Relaxed surfaces of ScPtLi (Cmcm)

Miller indices refer to the conventional cell with roughly a = 4.2 Å, b = 9.3 Å, c = 5.3 Å. A slab's termination, or an adsorbate's site, needn't be the most stable one. Unless it was free, the lattice is the bulk crystal's, which may come from another functional.

A (010) slab (6 Li, 6 Pt and 6 Sc atoms), relaxed in r2SCAN+rVV10:
18
Lattice="4.2279 0 0 0 5.1406 0 0 0 28.8267" pbc="T T F"
Li 0 3.722 7.083
Pt 2.114 3.713 8.633
Sc 2.114 1.142 9.329
Sc 0 3.714 10.206
Pt 0 1.143 11.126
Li 2.114 2.421 12.068
Li 2.114 5.006 12.068
Pt 0 3.714 13.056
Sc 0 1.144 14.016
Sc 2.114 3.714 14.81
Pt 2.114 1.144 15.77
Li 0 2.435 16.759
Li 0 4.991 16.758
Pt 2.114 3.714 17.7
Sc 2.114 1.143 18.621
Sc 0 3.712 19.497
Pt 0 1.142 20.193
Li 2.114 1.152 21.744

A (010) slab (6 Li, 6 Pt and 6 Sc atoms), relaxed in r2SCAN+rVV10 with the first 6 atoms held:
18
Lattice="4.2279 0 0 0 5.1406 0 0 0 27.8752" pbc="T T F"
Li 2.114 0 12.092
Li 2.114 2.57 12.092
Pt 0 3.855 13.044
Sc 0 1.285 14.022
Sc 2.114 3.855 14.805
Pt 2.114 1.285 15.783
Li 0 2.621 7.253
Li 0 5.09 7.253
Pt 2.114 3.855 8.477
Sc 2.114 1.285 9.402
Sc 0 3.855 10.144
Pt 0 1.285 11.161
Li 0 2.578 16.709
Li 0 5.133 16.709
Pt 2.114 3.855 17.685
Sc 2.114 1.285 18.689
Sc 0 3.855 19.38
Pt 0 1.285 20.233

A (130) slab (10 Li, 10 Pt and 10 Sc atoms), relaxed in r2SCAN+rVV10:
30
Lattice="5.1406 0 0 0 7.8594 0 0 0 25.8509" pbc="T T F"
Sc 1.285 1.894 7.724
Pt 1.285 4.538 7.692
Li 2.577 6.888 7.662
Li 5.134 6.888 7.662
Sc 3.855 3.946 8.362
Pt 3.855 1.268 8.471
Pt 1.285 0.117 9.84
Sc 1.285 5.241 10.166
Li 2.583 2.349 10.498
Li 5.128 2.349 10.498
Sc 3.855 7.368 10.639
Pt 3.855 4.618 10.965
Pt 1.285 3.512 12.517
Sc 1.285 0.748 12.556
Li 0 5.787 12.925
Li 2.57 5.787 12.925
Pt 3.855 0.202 13.334
Sc 3.855 2.966 13.295
Pt 1.285 6.956 14.886
Sc 1.285 4.206 15.212
Li 0.013 1.365 15.353
Li 2.557 1.365 15.353
Sc 3.855 6.333 15.684
Pt 3.855 3.598 16.01
Pt 1.285 2.447 17.38
Sc 1.285 7.628 17.489
Sc 3.855 1.821 18.127
Li 0.006 4.686 18.189
Li 2.564 4.686 18.189
Pt 3.855 7.036 18.159

A (001) slab (12 Li, 12 Pt and 12 Sc atoms), relaxed in r2SCAN+rVV10:
36
Lattice="4.2279 0 0 0 9.2844 0 0 0 30.3218" pbc="T T F"
Li 0 9.075 7.078
Sc 2.114 1.856 8.818
Sc 0 6.538 8.797
Pt 2.114 8.289 8.762
Pt 0 3.54 8.92
Li 0 0.01 9.894
Li 2.114 4.637 9.885
Pt 2.114 0.934 11.322
Pt 0 5.609 11.281
Sc 2.114 7.359 11.302
Sc 0 2.7 11.355
Li 0 9.255 12.548
Li 2.114 4.642 12.561
Sc 2.114 1.929 13.882
Pt 0 3.704 13.887
Sc 0 6.569 13.869
Pt 2.114 8.33 13.865
Li 0 9.276 15.149
Li 2.114 4.651 15.172
Pt 2.114 0.939 16.435
Sc 0 2.713 16.44
Pt 0 5.597 16.457
Sc 2.114 7.358 16.453
Li 0 0.001 17.76
Li 2.114 4.671 17.773
Sc 2.114 1.942 18.966
Pt 0 3.708 19
Sc 0 6.567 19.02
Pt 2.114 8.317 19.041
Li 0 0.005 20.436
Li 2.114 4.633 20.428
Pt 2.114 1.102 21.402
Sc 0 2.787 21.504
Sc 2.114 7.389 21.525
Pt 0 5.638 21.56
Li 2.114 4.852 23.244

A (110) slab (8 Li, 8 Pt and 8 Sc atoms), relaxed in r2SCAN+rVV10:
24
Lattice="5.1009 0 0 0 5.1406 0 0 0 30.291" pbc="T T F"
Li 0.208 3.542 7.381
Sc 2.533 1.171 8.658
Pt 3.329 3.74 9.056
Pt 0.03 1.22 9.719
Sc 0.872 3.78 10.203
Li 3.369 2.482 11.295
Li 3.385 5.044 11.292
Sc 0.731 1.205 12.396
Pt 1.619 3.776 12.846
Pt 3.34 1.199 13.607
Sc 4.241 3.772 14.029
Li 1.599 2.491 15.144
Li 1.594 5.061 15.147
Sc 4.053 1.201 16.262
Pt 4.954 3.769 16.684
Pt 1.574 1.206 17.444
Sc 2.463 3.775 17.895
Li 4.909 2.474 18.999
Li 4.925 5.052 18.996
Sc 2.321 1.21 20.088
Pt 3.163 3.79 20.572
Pt 4.965 1.17 21.235
Sc 0.66 3.742 21.633
Li 2.985 0.972 22.91

A (021) slab (20 Li, 20 Pt and 20 Sc atoms), relaxed in r2SCAN+rVV10:
60
Lattice="4.2279 0 0 0 13.8529 0 0 0 32.1265" pbc="T T F"
Li 0 0.069 7.182
Li 2.114 5.445 8.137
Sc 2.114 2.374 8.191
Sc 0 8.92 8.239
Li 0 11.901 8.883
Pt 2.114 13.738 9.007
Pt 0 3.651 9.221
Pt 0 6.497 9.247
Pt 2.114 10.174 9.352
Sc 0 0.956 10.254
Sc 2.114 7.678 10.389
Li 2.114 3.438 10.803
Li 0 10.076 10.886
Sc 2.114 12.27 11.333
Sc 0 5.326 11.572
Li 2.114 1.215 12.455
Pt 0 2.782 12.453
Pt 2.114 9.73 12.462
Li 0 8.126 12.621
Pt 0 13.46 12.68
Pt 2.114 6.506 12.863
Sc 2.114 3.927 13.8
Sc 0 10.908 13.753
Li 2.114 13.148 14.256
Li 0 6.255 14.397
Sc 0 1.515 14.873
Sc 2.114 8.504 14.935
Pt 2.114 5.935 15.909
Pt 0 12.807 15.878
Li 0 4.315 16.063
Li 2.114 11.241 16.063
Pt 2.114 2.695 16.217
Pt 0 9.676 16.248
Sc 2.114 0.125 17.191
Sc 0 7.115 17.253
Li 0 2.375 17.73
Li 2.114 9.335 17.871
Sc 2.114 4.703 18.326
Sc 0 11.574 18.374
Pt 2.114 2.124 19.264
Pt 0 9.023 19.446
Li 0 0.504 19.505
Pt 0 5.848 19.673
Li 2.114 7.415 19.672
Pt 2.114 12.752 19.664
Sc 0 3.304 20.555
Sc 2.114 10.213 20.793
Li 0 12.407 21.241
Li 2.114 5.191 21.323
Sc 2.114 0.952 21.737
Sc 0 7.674 21.872
Pt 2.114 12.309 22.774
Pt 0 2.133 22.88
Pt 0 4.978 22.905
Pt 2.114 8.745 23.119
Li 0 10.582 23.244
Sc 2.114 6.255 23.935
Sc 0 13.563 23.887
Li 2.114 3.185 23.989
Li 0 8.561 24.944

A (011) slab (10 Li, 10 Pt and 10 Sc atoms), relaxed in r2SCAN+rVV10:
30
Lattice="4.2279 0 0 0 10.6126 0 0 0 25.2215" pbc="T T F"
Li 2.114 2.8 7.282
Li 0 7.97 7.742
Pt 0 4.236 7.847
Sc 2.114 10.522 8.011
Sc 2.114 5.676 8.519
Pt 0 1.455 8.636
Pt 2.114 8.357 9.501
Li 2.114 1.714 10.264
Sc 0 3.793 10.33
Li 0 6.872 10.267
Sc 0 9.914 10.412
Pt 2.114 5.344 11.152
Pt 0 1.735 12.088
Sc 2.114 7.992 12.274
Li 2.114 0.326 12.611
Li 0 5.632 12.611
Sc 2.114 3.273 12.947
Pt 0 9.53 13.133
Pt 2.114 5.921 14.069
Sc 0 1.351 14.809
Sc 0 7.472 14.892
Li 0 4.393 14.954
Li 2.114 9.551 14.957
Pt 2.114 2.908 15.721
Pt 0 9.81 16.586
Sc 2.114 5.589 16.702
Sc 2.114 0.743 17.21
Pt 0 7.029 17.375
Li 0 3.295 17.48
Li 2.114 8.465 17.939
